Relaxed structures from a DFT study of the reaction MoCl5* → MoCl4* + Cl* on Mo(110) precovered with 5.3 Cl per nm²

They can include metastable forms and reference structures, such as a clean host or a free molecule. Learned potentials proposed many of the starting structures, and made any amorphous part.

A slab (Cl6Mo64), relaxed in rev-vdW-DF2 with the first 32 atoms held:
70
Lattice="10.9074 0 0 -3.6358 10.2836 0 0 0 25" pbc="T T F"
Mo 0 0 6
Mo 2.727 0 6
Mo 5.454 0 6
Mo 8.181 0 6
Mo -0.909 2.571 6
Mo 1.818 2.571 6
Mo 4.545 2.571 6
Mo 7.272 2.571 6
Mo -1.818 5.142 6
Mo 0.909 5.142 6
Mo 3.636 5.142 6
Mo 6.363 5.142 6
Mo -2.727 7.713 6
Mo 0 7.713 6
Mo 2.727 7.713 6
Mo 5.454 7.713 6
Mo 0.909 1.285 8.226
Mo 3.636 1.285 8.226
Mo 6.363 1.285 8.226
Mo 9.089 1.285 8.226
Mo 0 3.856 8.226
Mo 2.727 3.856 8.226
Mo 5.454 3.856 8.226
Mo 8.181 3.856 8.226
Mo -0.909 6.427 8.226
Mo 1.818 6.427 8.226
Mo 4.545 6.427 8.226
Mo 7.272 6.427 8.226
Mo -1.818 8.998 8.226
Mo 0.909 8.998 8.226
Mo 3.636 8.998 8.226
Mo 6.363 8.998 8.226
Mo 5.469 0.006 10.425
Mo 4.517 2.569 10.443
Mo 9.069 5.137 10.441
Mo -2.722 7.732 10.447
Mo 5.469 7.723 10.433
Mo 4.538 10.274 10.447
Mo 2.715 0.01 10.472
Mo 10.891 0.012 10.476
Mo -0.897 2.568 10.465
Mo 1.807 2.568 10.498
Mo 7.274 2.56 10.47
Mo 6.357 5.145 10.468
Mo 0.918 5.15 10.48
Mo 3.631 5.155 10.467
Mo 0.012 7.704 10.466
Mo 2.723 7.689 10.475
Mo 3.745 1.211 12.601
Mo 6.29 1.325 12.618
Mo 5.511 3.841 12.596
Mo -0.105 3.887 12.614
Mo 8.194 3.863 12.606
Mo -0.917 6.413 12.604
Mo 7.232 6.441 12.641
Mo 4.5 6.497 12.625
Mo 6.415 8.926 12.609
Mo -1.9 9.044 12.598
Mo 0.864 9.002 12.591
Mo 3.697 9.004 12.59
Mo 0.922 1.272 12.744
Mo 9.091 1.269 12.667
Mo 2.748 3.884 12.674
Mo 1.805 6.415 12.71
Cl 7.498 0.35 14.542
Cl 2.651 2.092 14.567
Cl -0.496 2.3 14.582
Cl 6.941 4.767 14.57
Cl 3.234 5.583 14.617
Cl 0.363 7.46 14.555
